Relaxed surfaces of Fe5ZnB2 (I4/mcm)

Miller indices refer to the conventional cell with roughly a = 5.6 Å, c = 10.8 Å. A slab's termination, or an adsorbate's site, needn't be the most stable one. Unless it was free, the lattice is the bulk crystal's, which may come from another functional.

A (001) slab (16 B, 40 Fe and 8 Zn atoms, net moment 94.7 μB), relaxed in r2SCAN:
64
Lattice="7.9236 0 0 0 7.9236 0 0 0 24.4835" pbc="T T F"
Zn 0 0 6.954
Zn 3.962 0 6.954
Fe 1.981 0.579 8.332
Fe 4.575 2.01 8.314
Fe 7.311 2.01 8.314
Fe 1.981 3.379 8.311
Fe 5.943 4.545 8.311
Fe 0.613 5.914 8.314
Fe 3.349 5.914 8.314
Fe 5.943 7.345 8.332
B 5.943 1.045 9.634
B 1.051 1.985 9.607
B 2.911 1.985 9.607
B 5.943 2.925 9.639
Fe 0 3.962 9.646
Fe 3.962 3.962 9.646
B 1.981 4.999 9.639
B 5.013 5.939 9.607
B 6.873 5.939 9.607
B 1.981 6.878 9.634
Fe 0 0 9.672
Fe 3.962 0 9.672
Fe 1.981 0.681 11.063
Fe 4.637 1.981 11.066
Fe 7.248 1.981 11.066
Fe 1.981 3.274 11.072
Fe 5.943 4.65 11.072
Fe 0.676 5.942 11.066
Fe 3.286 5.942 11.066
Fe 5.943 7.242 11.063
Zn 0 0 12.248
Zn 3.962 0 12.248
Zn 0 3.962 12.236
Zn 3.962 3.962 12.236
Fe 5.943 0.688 13.411
Fe 0.676 1.981 13.418
Fe 3.286 1.981 13.418
Fe 5.943 3.28 13.42
Fe 1.981 4.643 13.42
Fe 4.637 5.943 13.418
Fe 7.248 5.943 13.418
Fe 1.981 7.236 13.411
Fe 0 0 14.837
Fe 3.962 0 14.837
B 1.981 1.037 14.844
B 1.981 2.917 14.85
Fe 0 3.962 14.812
Fe 3.962 3.962 14.812
B 5.943 5.007 14.85
B 5.943 6.887 14.844
B 5.013 1.977 14.877
B 6.873 1.977 14.877
B 1.051 5.946 14.877
B 2.911 5.946 14.877
Fe 5.943 0.583 16.173
Fe 0.613 1.952 16.17
Fe 3.349 1.952 16.17
Fe 5.943 3.383 16.152
Fe 1.981 4.541 16.152
Fe 4.575 5.972 16.17
Fe 7.311 5.972 16.17
Fe 1.981 7.341 16.173
Zn 0 3.962 17.529
Zn 3.962 3.962 17.529

A (001) slab (8 B, 20 Fe and 4 Zn atoms, net moment 47.3 μB), relaxed in r2SCAN with the first 16 atoms held:
32
Lattice="5.6028 0 0 0 5.6028 0 0 0 23.2965" pbc="T T F"
Fe 0 0 9.656
B 2.128 0.673 9.656
B 4.93 2.128 9.656
Fe 2.801 2.801 9.656
B 0.673 3.475 9.656
B 3.475 4.93 9.656
Fe 3.729 0.928 11.055
Fe 0.928 1.874 11.055
Fe 4.675 3.729 11.055
Fe 1.874 4.675 11.055
Zn 0 0 12.242
Zn 2.801 2.801 12.242
Fe 1.874 0.928 13.429
Fe 4.675 1.874 13.429
Fe 0.928 3.729 13.429
Fe 3.729 4.675 13.429
Zn 0 0 6.958
Zn 2.801 2.801 6.958
Fe 3.751 0.95 8.324
Fe 0.95 1.852 8.324
Fe 4.653 3.751 8.324
Fe 1.852 4.653 8.324
Fe 0 0 14.845
Fe 2.801 2.801 14.845
B 3.461 0.66 14.881
B 0.66 2.142 14.881
B 4.943 3.461 14.881
B 2.142 4.943 14.881
Fe 1.816 0.985 16.173
Fe 4.617 1.816 16.173
Fe 0.985 3.787 16.173
Fe 3.787 4.617 16.173

A (114) slab (20 B, 50 Fe and 10 Zn atoms, net moment 119.2 μB), relaxed in r2SCAN:
80
Lattice="7.9236 0 0 3.9618 9.4621 0 0 0 24.9672" pbc="T T F"
Fe 5.995 8.123 7.459
Fe 3.792 2.155 7.561
B 2.215 0.701 7.725
Zn 3.707 4.675 7.845
Zn 8.057 4.514 7.889
Fe 3.506 7.159 8.142
Fe 0.166 0.152 8.199
Fe 5.821 3.411 8.159
Fe 8.618 6.964 8.167
Fe 8 9.278 8.194
B 7.551 2.32 8.3
B 9.999 8.578 8.585
Fe 1.646 2.471 8.652
Fe 5.92 5.855 8.79
Fe 5.965 1.169 8.982
B 6.936 7.701 9.268
B 5.032 7.772 9.278
Fe 9.88 4.887 9.554
B 9.96 7.01 9.709
Fe 2 0.064 9.964
Zn 3.877 1.522 10.098
Fe 7.283 3.744 10.196
Fe 4.552 3.797 10.2
Zn 7.97 1.463 10.315
Fe 7.925 6.119 10.343
Fe 3.964 6.152 10.341
Fe 8.648 8.604 10.418
Fe 11.231 8.609 10.419
B 5.925 5.249 10.896
Fe 1.985 2.623 11.108
Fe 5.947 7.396 11.154
B 2.913 4.488 11.404
B 8.959 4.48 11.421
Fe 5.896 1.432 11.621
B 5.928 3.674 11.844
Fe 9.907 6.362 11.859
Fe 3.314 0.438 12.33
Fe 0.676 0.412 12.39
Fe 3.962 2.827 12.484
Fe 7.924 2.827 12.484
Zn 3.96 7.553 12.492
Zn 7.925 7.562 12.475
Fe 4.609 5.215 12.637
Fe 7.247 5.241 12.577
B 1.996 1.98 13.123
Fe 9.902 8.754 13.108
Fe 2.027 4.221 13.346
B 6.889 1.173 13.546
B 5.01 1.165 13.563
Fe 5.939 7.72 13.813
Fe 5.939 3.031 13.859
B 1.999 0.405 14.072
Fe 3.237 6.511 14.55
Fe 8.578 6.507 14.548
Fe 3.96 8.996 14.624
Fe 7.922 8.964 14.627
Zn 7.877 4.191 14.652
Fe 3.372 1.857 14.768
Fe 8.565 1.909 14.771
Zn 4.046 4.132 14.87
Fe 5.923 5.59 15.003
B 9.849 8.106 15.259
Fe 5.967 0.767 15.413
B 6.854 7.343 15.69
B 4.949 7.415 15.7
Fe 1.959 4.485 15.985
Fe 5.965 9.261 16.177
Fe 6.278 3.183 16.315
B 9.81 6.537 16.382
B 8.296 3.333 16.667
Fe 2.103 2.242 16.808
Fe 7.757 5.501 16.768
Fe 3.886 5.837 16.773
Fe 8.379 7.957 16.825
Fe 11.191 8.152 16.8
Zn 4.217 0.979 17.122
Zn 7.79 1.139 17.078
B 5.709 4.952 17.242
Fe 4.131 3.499 17.407
Fe 5.89 6.993 17.509

A (112) slab (16 B, 40 Fe and 8 Zn atoms, net moment 95.9 μB), relaxed in r2SCAN with the first 25 atoms held:
64
Lattice="6.5148 0 0 0 7.9236 0 0 0 26.4008" pbc="T T F"
Fe 1.79 4.631 10.937
Fe 1.79 7.254 10.937
B 3.48 5.943 11.032
Fe 4.809 1.981 11.597
Zn 6.158 0 11.788
B 2.901 1.029 11.788
B 2.901 2.933 11.788
Zn 6.158 3.962 11.788
Fe 0.993 1.981 11.978
B 2.322 5.943 12.543
Fe 4.011 4.631 12.638
Fe 4.011 7.254 12.638
Fe 0.179 5.943 13.041
Fe 1.696 0 13.36
Fe 1.696 3.962 13.36
Fe 3.214 1.981 13.68
Fe 5.896 0.669 14.082
Fe 5.896 3.293 14.082
B 1.071 1.981 14.177
Fe 2.4 5.943 14.742
Zn 3.749 0 14.933
Zn 3.749 3.962 14.933
B 0.492 4.991 14.933
B 0.492 6.895 14.933
Fe 5.098 5.943 15.123
Fe 6.504 3.997 7.219
Fe 6.504 7.888 7.219
Fe 1.473 1.981 7.566
B 5.958 1.981 7.552
Fe 4.333 0.743 7.953
Fe 4.333 3.219 7.953
Zn 2.157 4.105 8.358
Zn 2.157 7.78 8.358
B 5.281 5.05 8.57
B 5.281 6.836 8.57
Fe 0.699 5.943 8.879
Fe 3.453 5.943 9.009
Fe 0.002 0.674 9.483
B 4.764 1.981 9.541
Fe 0.002 3.288 9.483
Fe 2.509 1.981 9.831
Fe 4.109 0.017 10.241
Fe 4.109 3.945 10.241
Fe 5.57 5.943 10.6
B 6.467 1.981 15.643
Fe 1.577 0.627 15.844
Fe 1.577 3.335 15.844
Fe 4.38 1.981 16.041
Fe 5.801 3.984 16.476
Fe 5.801 7.901 16.476
Fe 0.898 5.943 16.912
B 5.141 5.943 17.218
Fe 3.426 4.518 17.359
Fe 3.426 7.367 17.359
Fe 2.663 1.981 17.648
Fe 6.432 1.981 17.745
B 4.565 1.117 18.035
B 4.565 2.845 18.035
Zn 1.291 0.162 18.438
Zn 1.291 3.8 18.438
B 4.147 5.943 18.696
Fe 5.542 4.5 18.769
Fe 5.542 7.385 18.769
Fe 2.144 5.943 18.976

A (105) slab (24 B, 60 Fe and 12 Zn atoms, net moment 143.4 μB), relaxed in r2SCAN with the first 37 atoms held:
96
Lattice="5.6028 0 0 -2.8014 14.9314 0 0 0 26.7955" pbc="T T F"
B -0.673 12.627 11.205
Fe -0.928 8.388 11.279
Zn 0 4.478 11.457
Fe 4.675 0.569 11.635
B 2.128 11.262 11.709
Fe 0.928 6.647 11.922
Fe 0 10.63 11.942
Fe -0.928 14.613 11.963
Fe 3.729 5.76 12.249
B 3.475 9.999 12.175
Zn 2.801 1.85 12.427
Fe 0.928 12.872 12.605
B 0.673 8.634 12.679
Fe 1.874 4.019 12.892
Fe 2.801 8.002 12.913
Fe -1.874 11.985 12.933
B -0.673 7.371 13.146
Fe 4.675 3.132 13.22
Zn 2.801 14.154 13.398
B 2.128 6.005 13.65
Fe 1.874 10.244 13.576
Fe 0.928 1.391 13.862
Fe 0 5.374 13.883
Fe -0.928 9.357 13.904
B 3.475 4.743 14.116
Fe 3.729 0.504 14.19
Zn 0 11.526 14.368
Fe 0.928 7.616 14.546
B 0.673 3.377 14.62
Fe -0.928 13.695 14.833
Fe 2.801 2.746 14.853
Fe 3.729 6.729 14.874
B 4.93 2.115 15.086
Fe 1.874 12.807 15.16
Zn 2.801 8.898 15.338
Fe 1.874 4.988 15.516
B 2.128 0.749 15.59
Fe 4.587 4.656 7.199
Zn 2.811 0.006 7.474
Fe 1.762 3.938 7.492
B -0.732 6.628 7.87
Fe 3.794 2.198 8.128
B 0.639 5.62 8.147
Fe 2.774 6.125 8.087
Fe 0.955 1.404 8.398
Zn 2.799 12.285 8.428
B 3.399 4.116 8.82
Fe 3.991 8.293 8.776
Fe -0.005 3.543 9.072
Fe 1.831 14.49 9.091
Zn 0.144 9.873 9.226
B 2.125 2.902 9.308
Fe 0.613 7.427 9.333
Fe -0.956 13.667 9.389
B 4.937 1.542 9.757
Fe -1.05 5.705 9.754
Fe 2.791 0.941 10.018
Fe 1.872 4.924 10.056
Fe 0.979 11.941 10.086
B 0.667 0.301 10.195
Fe -1.816 11.027 10.336
Zn 2.75 7.147 10.45
Fe 3.723 3.185 10.702
B 0.663 13.889 10.732
Fe 0.901 2.279 11.032
Fe 1.83 9.29 10.977
Fe 2.814 13.264 10.994
Fe -1.916 11.1 15.747
Fe 0.018 0.108 15.807
Fe 4.63 4.085 15.822
Fe 0.912 10.181 16.089
B 0.66 14.424 16.059
Zn -0.054 6.228 16.347
Fe 0.99 2.34 16.461
B -2.142 13.068 16.592
Fe 3.786 1.441 16.694
Fe -0.928 8.456 16.74
Fe -0.011 12.449 16.789
Fe 1.746 7.675 17.039
B 2.134 11.83 17.046
Fe -0.955 14.618 17.432
Fe 3.408 5.95 17.461
B -0.689 10.487 17.482
Zn 2.943 3.496 17.575
Fe 2.788 9.836 17.727
Fe 1.803 13.806 17.707
Fe 1.193 5.085 18.026
B 0.591 9.281 17.98
Zn -0.033 1.096 18.357
Fe -1.826 11.979 18.378
B 3.43 7.759 18.65
Fe -0.035 7.253 18.707
Fe 0.956 11.222 18.657
B 2.062 6.752 18.926
Fe -1.044 9.433 19.301
Fe 1.772 8.727 19.591
